Relaxed structures: amorphous Sn69In26Zn5 oxide

A learned potential made each cell by melting and quenching, and DFT then relaxed it at 0 K.

A cell of the glass, with its volume free (In10O67Sn25Zn2), relaxed in r2SCAN+rVV10:
104
Lattice="10.9725 0 0 0 10.9725 0 0 0 10.9725" pbc="T T T"
O 1.844 8.036 0.273
O 2.036 4.192 0.461
O 1.62 0.089 0.607
O 9.645 7.063 0.668
O 10.835 2.057 0.809
Sn 9.23 3.206 0.833
In 5.938 2.959 0.935
Sn 3.556 0.49 1.03
In 2.478 6.159 1.163
O 5.848 9.174 1.16
O 4.33 7.039 1.283
O 10.312 9.53 1.444
O 5.547 0.968 1.704
In 6.113 6.024 1.655
Sn 7.174 10.628 1.672
O 10.547 4.47 1.775
Sn 1.263 9.214 1.787
O 7.836 3.115 2.198
Sn 1.373 3.266 2.221
O 3.187 9.911 2.209
O 8.775 0.6 2.436
O 3.09 1.97 2.405
O 5.439 4.237 2.507
Sn 10.046 6.277 2.516
O 0.94 7.114 2.466
Sn 4.579 8.568 2.733
O 8.034 5.916 2.778
O 2.381 4.917 3.004
O 7.748 9.229 2.996
Sn 9.671 9.885 3.352
O 5.808 7.213 3.483
O 0.248 2.392 3.592
O 0.729 9.99 3.556
O 9.627 7.812 3.828
O 2.959 7.967 3.801
In 6.97 4.015 3.932
Zn 8.743 1.693 4.007
In 4.404 1.35 4.106
O 5.088 10.142 4.094
Sn 7.663 7.444 4.202
Sn 1.77 6.402 4.343
O 0.018 5.339 4.396
O 6.801 1.785 4.5
O 9.331 0.029 4.986
O 8.924 3.518 4.998
In 2.024 9.545 5.145
O 2.848 0.537 5.261
Sn 0.012 3.462 5.258
O 7.14 5.683 5.267
O 4.935 2.979 5.462
O 0.853 7.802 5.526
O 7.233 8.756 5.675
O 1.915 3.162 5.86
O 2.909 5.989 5.979
Sn 5.424 9.518 6.013
O 3.634 8.751 6.332
O 9.205 6.921 6.4
Sn 6.474 1.955 6.505
In 3.611 4.122 6.525
Sn 8.55 5.011 6.545
O 10.852 1.861 6.602
O 0.773 10.424 6.691
O 5.164 0.367 6.77
Sn 1.856 1.285 6.846
Sn 9.839 0.116 6.92
O 10.454 4.458 7.047
O 7.882 0.661 7.283
O 7.356 3.591 7.253
Sn 10.885 7.744 7.266
Sn 3.697 7.107 7.551
In 7.751 7.99 7.625
O 9.517 9.197 7.661
O 4.765 5.374 7.769
O 5.699 8.324 7.754
O 3.424 2.436 7.95
O 1.747 7.882 8.088
O 7.755 5.844 8.325
O 2.595 0.016 8.393
O 5.988 2.114 8.605
O 2.162 4.945 8.71
Sn 4.458 0.703 8.79
Sn 0.242 4.482 8.88
O 10.49 6.48 8.902
O 9.717 0.983 8.974
In 6.253 4.422 8.954
O 1.101 2.526 9.307
O 6.106 10.633 9.34
Sn 7.7 0.903 9.352
O 3.847 7.715 9.456
Sn 2.232 9.146 9.59
O 0.28 9.826 9.731
Sn 3.016 3.452 9.784
O 7.83 8.09 9.808
O 9.63 4.298 10.09
Sn 8.745 6.231 10.105
In 5.608 8.717 10.059
Sn 0.293 0.833 10.251
O 3.868 10.136 10.409
O 3.903 1.77 10.515
O 4.805 4.167 10.46
O 7.64 2.474 10.639
Zn 9.481 9.069 10.73
O 7.131 5.311 10.932
O 8.208 10.649 10.909

A cell of the glass, with its volume free (In8O62Sn24Zn2), relaxed in r2SCAN+rVV10:
96
Lattice="10.7574 0 0 0 10.7574 0 0 0 10.7574" pbc="T T T"
O 7.92 8.136 0.002
Sn 9.726 1.654 0.275
O 0.929 4.675 0.414
O 9.164 5.439 0.416
O 5.563 6.39 0.362
Sn 7.614 4.131 0.519
Sn 9.768 8.846 0.452
O 0.853 9.853 0.609
O 5.64 3.601 0.79
Sn 6.099 8.224 0.92
Sn 2.095 3.172 0.991
O 9.12 10.681 1.136
O 3.557 8.04 1.316
O 0.508 1.987 1.433
O 6.155 10.113 1.353
O 8.328 2.462 1.517
Sn 4.597 0.604 1.603
Sn 0.086 6.023 1.635
Zn 5.07 5.134 1.866
O 2.95 1.64 1.963
O 3.266 4.442 1.999
O 9.603 7.556 2.091
O 7.036 5.127 2.293
In 1.451 0.222 2.356
In 7.56 0.663 2.432
O 6.983 8.027 2.796
O 1.518 6.402 2.939
O 5.764 1.371 3.028
O 0.858 9.077 3.149
O 9.739 5.079 3.19
Sn 8.192 6.448 3.183
O 3.571 10.179 3.175
In 2.818 8.153 3.298
Sn 2.644 4.97 3.831
O 4.086 6.495 3.817
O 1.334 3.346 3.915
O 8.423 10.332 4.112
O 0.495 0.66 4.25
Sn 10.325 9.616 4.525
O 4.25 4.167 4.738
O 9.211 7.799 4.696
Sn 7.273 8.698 4.8
Sn 10.536 4.393 4.876
O 7.006 6.56 4.968
O 5.345 8.764 4.987
O 3.446 1.392 5.122
Sn 4.206 10.319 5.251
O 2.644 8.955 5.431
Sn 1.522 1.893 5.457
O 1.365 5.493 5.456
Sn 5.161 6.005 5.493
O 5.898 1.027 5.798
O 10.545 2.779 6.009
O 9.194 5.241 6.046
Sn 4.694 2.73 6.133
O 0.014 9.096 6.415
O 5.836 4.375 6.56
In 10.119 7.075 6.591
O 7.706 9.384 6.631
O 2.683 3.173 6.774
O 3.726 6.561 6.774
Sn 7.491 0.714 6.965
O 9.476 0.712 7.122
O 1.5 0.798 7.156
O 7.947 2.76 7.243
Sn 2.694 8.292 7.344
O 4.16 9.877 7.41
In 7.591 4.982 7.525
In 2.247 5.079 7.494
O 6.344 6.817 7.724
O 1.11 6.856 7.764
Sn 9.847 2.627 7.962
O 4.679 1.938 8.073
Sn 0.099 10.346 8.077
O 0.375 4.18 8.284
O 8.947 6.609 8.298
Zn 2.445 1.878 8.411
In 7.629 8.485 8.639
O 1.708 9.399 8.74
O 6.961 10.743 8.717
O 3.964 4.83 8.925
Sn 5.005 6.531 9.177
O 3.248 7.491 9.203
O 9.596 9.297 9.197
Sn 4.999 10.603 9.159
O 0.062 1.293 9.314
O 6.683 4.455 9.388
In 10.475 5.729 9.497
O 5.617 8.632 9.639
Sn 4.962 3.188 9.71
O 8.969 3.055 9.811
O 2.934 2.687 10.031
O 5.397 1.331 10.52
Sn 2.351 8.692 10.607
O 3.562 10.362 10.609
O 0.503 7.332 10.755

A cell of the glass, with its volume free (In10O66Sn25Zn), relaxed in r2SCAN+rVV10:
102
Lattice="10.9 0 0 0 10.9 0 0 0 10.9" pbc="T T T"
O 6.317 5.009 0.03
O 3.648 9.806 0.053
O 6.214 10.444 0.35
Sn 8.035 4.048 0.486
O 3.745 7.241 0.587
O 7.051 7.615 0.638
O 7.899 2.067 0.795
In 0.705 3.286 0.953
O 3.548 4.108 1.02
O 0.882 7.944 1.001
O 0.098 1.17 1.205
Sn 6.04 1.369 1.205
In 5.216 8.774 1.235
O 1.241 5.373 1.366
O 9.717 3.898 1.539
Sn 9.107 0.562 1.836
O 9.6 6.81 1.786
Sn 3.192 5.872 1.887
O 4.301 0.854 2.196
O 5.726 3.097 2.266
Sn 7.823 7.195 2.499
In 3.629 2.776 2.64
O 7.638 5.139 2.575
O 7.194 0.556 2.716
O 9.308 9.688 2.748
Sn 0.415 6.682 2.765
O 1.595 2.904 2.902
O 4.858 5.993 3.02
O 1.771 10.82 3.007
O 6.408 8.396 3.098
O 3.975 8.692 3.077
O 9.712 1.659 3.417
In 9.254 3.739 3.577
O 2.263 6.564 3.598
Sn 6.066 4.473 3.737
Sn 3.599 10.567 3.698
Sn 0.788 1.343 3.924
O 10.773 5.096 3.991
O 0.356 8.173 4.186
O 8.655 7.506 4.293
O 7.452 3.115 4.452
O 4.374 3.59 4.521
Sn 5.15 7.576 4.489
Sn 6.915 1.145 4.575
Sn 9.598 9.312 4.661
O 5.375 10.717 4.731
O 6.37 5.975 5.067
O 2.788 1.275 5.186
O 2.961 9.547 5.317
O 0.024 10.825 5.294
O 10.8 2.624 5.414
Sn 1.935 7.817 5.37
O 8.305 0.076 5.555
Sn 0.381 4.534 5.882
O 3.766 7.119 6.013
O 5.87 1.769 6.238
In 7.996 6.83 6.154
Sn 3.995 2.761 6.301
O 9.305 5.062 6.253
O 6.039 8.356 6.296
O 1.166 6.294 6.393
O 9.34 8.486 6.539
Sn 9.838 1.069 6.63
O 2.259 3.755 6.726
Zn 5.717 10.335 6.683
Sn 2.324 10.781 6.792
O 1.2 9.06 6.989
O 8.575 2.508 7.214
O 0.823 1.134 7.529
O 3.359 1.476 7.777
Sn 4.629 7.839 7.845
O 4.008 9.904 7.805
O 5.131 3.504 7.923
O 0.164 4.265 7.972
O 7.672 5.983 8.016
Sn 6.704 2.245 8.086
Sn 9.046 4.467 8.216
Sn 10.458 8.827 8.172
In 1.805 5.876 8.341
O 9.644 10.774 8.312
O 6.472 0.292 8.39
Sn 1.615 2.71 8.566
O 2.842 7.62 8.835
O 5.041 6.103 8.856
O 0.224 7.043 8.983
O 6.126 8.452 9.129
O 7.755 3.385 9.368
O 2.53 4.287 9.442
O 8.884 8.3 9.442
In 4.066 0.42 9.603
Sn 6.847 6.627 9.734
O 0.824 9.646 9.686
In 7.607 9.959 9.698
O 10.839 2.617 9.863
In 4.598 4.195 9.947
O 2.107 1.295 10.026
Sn 0.079 0.566 10.18
O 8.971 5.453 10.185
O 5.186 2.068 10.342
Sn 2.279 8.455 10.594
In 10.095 7.196 10.755
O 9.185 10.673 10.89

A cell of the glass, with its volume free (In10O67Sn25Zn2), relaxed in r2SCAN+rVV10:
104
Lattice="11.0859 0 0 0 11.0859 0 0 0 11.0859" pbc="T T T"
Sn 6.17 5.273 0.137
Sn 0.771 7.359 0.259
O 10.445 8.923 0.303
O 0.26 2.473 0.396
Sn 9.356 2.565 0.592
O 7.326 9.153 0.62
O 5.371 3.427 0.731
O 6.122 0.417 0.776
Sn 2.23 10.431 0.764
O 2.8 3.376 1.187
O 8.98 0.532 1.3
Sn 5.496 9.5 1.449
O 1.953 8.575 1.507
In 8.946 8.095 1.584
O 6.941 5.952 1.749
O 10.55 6.763 1.764
O 1.126 0.375 2.147
O 8.178 3.125 2.07
O 3.792 10.584 2.108
Sn 1.163 2.609 2.233
O 4.736 7.808 2.39
In 7.189 1.296 2.494
Sn 4.37 3.192 2.455
O 0.073 4.246 2.691
O 2.286 6.087 2.846
Sn 10.36 0.042 3.035
O 10.503 1.965 3.148
O 7.528 7.985 3.086
O 9.528 9.419 3.108
Sn 2.838 7.976 3.344
O 6.086 10.296 3.3
O 5.296 1.704 3.383
Sn 0.352 6.078 3.486
Sn 6.111 6.644 3.519
O 2.7 2.793 3.636
O 5.03 4.674 3.659
In 9.437 3.624 3.952
Sn 4.287 11.063 3.985
O 8.26 0.42 4.155
O 0.87 8.004 4.152
O 9.725 5.681 4.435
Sn 7.624 9.451 4.443
In 3.099 4.827 4.577
O 3.25 9.485 4.589
O 7.621 2.979 4.72
O 3.803 6.775 4.822
O 7.267 5.787 4.935
O 6.016 8.103 5.142
O 10.994 10.931 5.058
O 1.206 5.154 5.24
Zn 6.366 4.228 5.646
O 9.069 8.607 5.558
Sn 7.3 1.345 5.802
O 10.564 2.929 5.785
Sn 0.062 9.007 5.772
O 4.069 0.516 5.854
Sn 8.904 6.568 6.035
O 6.879 10.491 6.113
O 3.185 3.726 6.452
Sn 4.698 7.287 6.486
O 5.856 2.507 6.593
O 10.794 7.194 6.646
Sn 10.654 1.113 6.745
Sn 1.112 3.745 6.681
O 1.78 8.772 6.897
Zn 3.266 10.027 6.934
O 1.574 1.72 6.985
O 5.577 5.555 7.042
O 8.661 1.446 7.21
Sn 3.968 2.038 7.214
O 8.488 4.891 7.358
O 10.77 10.294 7.55
O 7.79 7.497 7.554
O 3.272 6.612 7.828
O 4.891 8.786 7.819
In 7.009 9.416 7.906
Sn 1.301 7.052 8.012
O 0.639 5.094 8.057
O 3.35 0.354 8.319
Sn 7.008 5.865 8.38
O 10.733 2.225 8.58
In 8.696 3.097 8.631
O 4.664 2.502 9.146
O 6.408 10.915 9.179
In 1.522 1.269 9.258
O 2.102 3.275 9.312
O 10.804 7.441 9.297
O 8.676 9.833 9.289
Sn 10.586 9.428 9.407
O 6.936 4.324 9.623
In 4.118 7.583 9.678
O 2.085 7.996 9.812
O 6.244 6.978 9.912
In 4.687 0.456 10.015
In 0.361 4.247 10.002
O 8.278 1.726 10.197
O 0.928 10.615 10.194
O 9.444 4.152 10.387
Sn 3.647 3.651 10.458
O 4.245 5.54 10.614
Sn 7.768 10.93 10.711
O 4.274 9.443 10.883
O 2.945 1.017 10.992
O 1.449 5.569 11.036

A cell of the glass, with its volume free (In8O62Sn24Zn2), relaxed in r2SCAN+rVV10:
96
Lattice="10.7006 0 0 0 10.7006 0 0 0 10.7006" pbc="T T T"
O 1.115 2.469 0.412
O 6.609 4.67 0.427
O 9.36 6.956 0.418
Zn 4.762 0.939 0.456
O 1.114 5.892 0.643
O 0.546 8.89 0.649
O 9.984 0.624 0.703
In 1.454 0.362 0.79
Sn 2.094 4.183 0.842
Sn 6.689 9.078 0.846
O 4.026 4.927 1.024
Zn 2.109 7.555 1.032
Sn 8.478 5.347 1.212
O 5.763 7.392 1.441
O 9.713 3.809 1.784
O 5.056 2.174 2.007
O 8.364 9.291 1.978
O 5.749 10.387 2.017
Sn 5.559 4.044 2.135
Sn 9.97 7.969 2.148
O 3.14 8.482 2.42
O 7.868 1.796 2.511
Sn 9.232 0.28 2.681
O 2.131 0.628 2.724
O 1.896 3.888 2.821
O 8.496 6.734 2.788
O 7.418 4.459 2.87
O 0.859 7.129 2.954
O 10.612 9.63 3.228
Sn 6.166 1.028 3.434
O 5.218 5.497 3.435
Sn 4.387 7.37 3.439
O 10.329 1.8 3.499
Sn 8.921 3.272 3.61
In 1.925 9.517 3.912
Sn 1.58 2.112 3.988
In 0.924 5.419 4.128
O 7.953 0.074 4.373
O 6.04 2.788 4.438
O 6.053 7.945 4.447
O 3.082 6.108 4.538
In 7.412 6.17 4.457
O 3.443 2.48 4.637
O 9.485 4.981 4.628
O 5.122 0.184 4.964
In 4.13 4.365 5.116
O 3.494 8.56 5.12
O 0.967 3.554 5.301
O 1.967 0.41 5.398
O 8.464 2.776 5.571
O 0.941 6.77 5.773
O 9.948 8.876 5.814
O 6.095 5.064 5.876
Sn 5.373 9.136 6.022
Sn 8.853 10.434 6.121
Sn 3.7 1.133 6.178
O 10.291 1.158 6.181
Sn 6.684 3.104 6.338
O 7.974 6.865 6.457
Sn 2.842 6.995 6.483
In 10.075 3.591 6.656
Sn 9.972 7.159 6.762
O 4.724 2.839 6.878
O 3.158 5.017 6.918
O 7.089 9.783 7.003
O 4.95 7.426 7.064
O 4.312 10.303 7.385
O 10.259 5.354 7.64
O 2.474 1.922 7.688
Sn 6.459 6.164 7.661
Sn 0.672 1.019 7.805
O 6.884 1.768 7.862
O 7.428 4.296 7.931
O 2.193 8.178 7.872
O 9.271 10.606 8.229
Sn 3.535 3.632 8.402
O 10.376 2.545 8.613
O 10.21 7.704 8.672
Sn 7.281 0.096 8.863
O 5.081 4.994 8.879
In 3.386 9.328 9.086
O 1.041 10.406 9.211
O 6.577 7.078 9.449
Sn 6.636 3.289 9.486
O 2.145 4.41 9.527
In 0.001 5.833 9.605
Sn 10.074 9.34 9.743
O 4.786 2.552 9.793
O 5.735 10.174 10.003
O 9.131 4.432 10.137
O 8.114 9.385 10.103
O 7.835 1.864 10.258
O 3.516 7.568 10.306
Sn 5.028 6.324 10.494
Sn 9.796 2.569 10.643
O 3.232 10.654 10.646

A cell of the glass, with its volume free (In10O67Sn25Zn2), relaxed in r2SCAN+rVV10:
104
Lattice="10.9682 0 0 0 10.9682 0 0 0 10.9682" pbc="T T T"
O 2.861 3.464 0.225
O 0.753 8.255 0.218
O 10.61 3.006 0.423
Sn 6.942 7.608 0.377
O 5.717 6.029 0.562
O 0.918 0.605 0.667
Sn 10.39 10 0.889
O 3.183 8.882 1.142
O 8.452 9.091 1.087
Sn 4.26 2.28 1.232
Sn 1.205 4.229 1.173
O 7.696 3.271 1.437
O 9.163 0.719 1.557
Sn 7.378 10.746 1.575
O 2.292 5.771 1.774
Sn 1.733 7.632 1.94
O 7.842 6.758 2.034
O 5.876 9.009 2.033
O 3.291 0.52 2.153
O 5.919 1.122 2.173
Sn 9.363 2.686 2.248
In 6.458 4.886 2.164
O 10.401 4.529 2.42
O 0.561 9.872 2.532
Sn 1.337 0.978 2.632
O 2.152 2.978 2.732
O 4.709 3.761 2.685
O 10.958 7.345 2.849
Sn 4.03 9.636 2.779
Sn 9.532 6.089 3.36
O 10.728 1.909 3.455
Sn 7.042 8.141 3.452
O 2.803 8.268 3.647
O 7.527 10.32 3.57
O 7.914 4.906 3.776
O 5.707 6.619 3.756
Sn 6.427 1.147 4.142
O 8.049 2.347 4.065
Zn 10.821 8.894 4.115
Sn 3.337 4.055 4.197
O 8.836 7.879 4.274
O 4.877 10.544 4.318
O 1.702 0.397 4.485
O 2.446 5.741 4.752
O 4.83 2.134 4.91
O 9.942 10.32 5.043
O 10.031 5.304 5.246
Zn 3.214 1.09 5.285
In 10.912 1.129 5.435
O 6.55 8.593 5.428
Sn 8.433 3.952 5.493
O 2.281 2.989 5.707
O 4.705 4.504 5.703
Sn 5.707 6.186 5.699
Sn 2.524 7.494 5.711
O 0.556 7.831 5.666
Sn 8.351 9.532 5.837
O 6.912 0.312 5.975
O 3.089 9.498 5.952
Sn 5.122 9.904 6.229
O 9.541 2.406 6.356
O 7.461 5.668 6.361
O 4.438 7.448 6.515
O 7.082 3.123 6.771
Sn 10.424 6.575 6.827
O 4.02 0.603 7.046
In 5.02 2.691 7.024
O 8.829 7.945 6.985
O 0.933 0.645 7.199
Sn 8.026 1.461 7.457
Sn 1.933 3.838 7.475
O 1.311 5.703 7.535
O 8.845 10.604 7.565
Sn 2.306 10.194 7.683
O 9.553 5.058 7.897
O 2.277 8.096 7.915
O 6.062 9.479 7.917
O 3.691 3.626 8.342
In 7.58 5.733 8.493
O 6.254 1.513 8.553
O 5.527 5.924 8.608
O 10.672 7.578 8.602
O 0.647 2.99 8.729
In 4.534 7.791 8.806
In 9.09 8.898 8.88
In 10.93 0.982 9.138
O 9.076 2.106 9.131
O 3.774 9.813 9.1
O 1.306 10.398 9.377
Sn 1.326 7.035 9.511
Sn 5.558 10.74 9.501
Sn 10.085 4.052 9.623
O 8.074 7.337 9.752
O 8.141 4.427 10.025
O 3.193 6.595 9.982
O 9.761 10.415 10.054
In 4.341 4.849 10.16
O 0.504 5.35 10.432
O 5.725 8.827 10.372
In 7.317 2.519 10.457
O 7.071 0.384 10.683
O 4.26 0.82 10.719
In 2.644 10.493 10.913
O 5.483 3.307 10.966
